Relaxed structures from a DFT study of interstitial C in SiO2 (P3221)

They can include metastable forms, forms that only their symmetry keeps from distorting, and reference structures, such as a clean host or a free molecule. Many lattices were held, and may come from another functional. Learned potentials proposed many of the starting structures, and made any amorphous part.

A supercell with the defect (1 C, 96 O and 48 Si atoms, charge -1, net moment 1 μB), relaxed in HSE06:
145
Lattice="-12.2981 4.2602 0 -2.4596 -12.7805 0 7.3788 4.2602 10.8321" pbc="T T T"
Si -6.051 -10.531 0.024
Si -8.524 -6.289 0.03
Si -8.572 2.258 0.018
Si -13.455 -6.291 0.096
O -13.309 -3.596 0.126
O -4.605 -1.775 0.579
O -9.401 -1.689 0.557
O -12.003 2.514 0.638
O -4.6 -10.329 0.685
O -11.947 -6.199 0.676
O -7.073 -6.003 0.655
O -2.255 -5.824 0.679
O -7.111 2.506 0.655
O -4.632 -6.769 1.112
O -9.477 -6.826 1.214
O -7.027 -2.508 1.18
O -2.165 -2.48 1.151
O -9.566 1.735 1.176
O -4.632 1.767 1.157
O -2.138 -11.138 1.26
O -11.807 -2.213 1.281
Si -1.131 -6.691 1.54
Si -10.94 -6.598 1.849
Si -6.056 -6.52 1.797
Si -3.631 -2.263 1.772
Si -8.502 -2.234 1.777
Si -11.031 1.983 1.814
Si -6.086 2.012 1.799
Si -3.596 -10.817 1.858
O -6.582 -7.902 2.439
O -9.079 -3.604 2.396
O -4.169 -3.623 2.434
O 0.71 -3.636 2.44
O -6.593 0.63 2.444
O -11.433 -7.963 2.541
O -1.669 -7.927 2.479
O -1.69 0.593 2.496
O -1.122 -5.541 2.849
O -3.596 -1.139 2.93
O -3.546 -9.682 3.004
O -10.885 -5.429 2.957
O -5.986 -5.415 2.973
O -8.445 -1.138 2.962
O 1.356 -1.141 2.959
O -5.997 3.126 2.96
Si -0.244 -4.403 3.513
Si -7.496 -8.535 3.605
Si -2.605 -8.515 3.616
Si -9.963 -4.265 3.575
Si -5.062 -4.262 3.612
Si -2.626 -0.06 3.626
Si -7.513 0.003 3.61
Si -10.011 4.242 3.63
O -1.167 -3.272 4.246
O 1.361 1.151 4.238
O -8.42 -7.409 4.285
O -3.566 -7.402 4.283
O -10.9 -3.182 4.288
O -6.007 -3.146 4.291
O -8.437 1.144 4.269
O -3.543 1.07 4.311
O -8.979 -4.884 4.694
O 0.744 -4.946 4.692
O -1.698 -0.749 4.747
O -6.56 -0.624 4.747
O -4.082 3.6 4.731
O -1.692 -9.135 4.802
O -4.107 -4.875 4.758
O -9.139 3.62 4.829
Si -3.6 -6.256 5.412
Si 1.292 -6.276 5.391
Si -8.501 -6.245 5.396
Si -1.183 -2.138 5.386
Si -6.075 -2 5.427
Si -3.604 2.229 5.426
Si -8.54 2.259 5.43
Si 1.301 2.262 5.409
O -7.055 -5.969 6.043
O 0.283 -1.882 6.012
O 2.765 2.496 6.036
O -7.083 2.594 6.029
O -2.152 -6.019 6.074
O -4.62 -1.772 6.075
O -9.561 -1.722 6.052
O -2.157 2.456 6.091
O 0.306 -6.768 6.575
O -4.607 -6.715 6.589
O -2.176 -2.563 6.592
O 2.771 -2.53 6.588
O -7.102 -2.439 6.588
O 0.317 1.746 6.579
O -4.642 1.783 6.572
O -7.065 6.071 6.554
Si -6.069 -6.48 7.212
Si -1.141 -6.514 7.226
Si -3.617 -2.255 7.244
Si 1.305 -2.267 7.201
Si -8.559 -2.187 7.231
Si -6.103 2.048 7.194
Si -1.129 1.99 7.243
Si 3.775 2.029 7.201
O -6.705 0.677 7.757
O -4.161 4.915 7.809
O -1.661 -7.883 7.894
O 3.242 -7.842 7.869
O -4.164 -3.602 7.934
O 0.82 -3.623 7.913
O -1.609 0.613 7.917
O 3.262 0.659 7.873
O 1.348 -1.073 8.289
O 3.836 3.164 8.344
O -6.024 -5.38 8.389
O -1.049 -5.396 8.386
O 3.783 -5.332 8.393
O -3.522 -1.099 8.362
O -5.999 3.145 8.371
O -1.065 3.14 8.372
Si 2.32 -8.499 9.015
Si -7.604 0.129 9.004
Si 2.259 0.057 8.989
Si -5.044 4.276 8.999
Si -0.154 4.283 9.041
Si -0.116 -4.267 9.051
Si -5.119 -4.234 9.071
Si -2.583 0.01 9.056
O 3.761 -2.912 9.546
O 1.304 1.215 9.588
O 1.379 -7.384 9.691
O -6.082 -3.119 9.711
O -1.069 -3.146 9.701
O -3.468 1.179 9.7
O -5.987 5.396 9.67
O -1.102 5.422 9.669
O -4.033 3.684 10.097
O -4.188 -4.88 10.224
O 0.821 -4.886 10.209
O -1.697 -0.663 10.223
O 3.107 -0.517 10.227
O 5.711 3.631 10.156
O 0.763 3.678 10.224
C -6.548 -0.371 10.386
Si 3.73 -1.893 10.807
Si -3.526 2.338 10.829
Si 1.296 2.274 10.81
Si 6.225 2.259 10.823
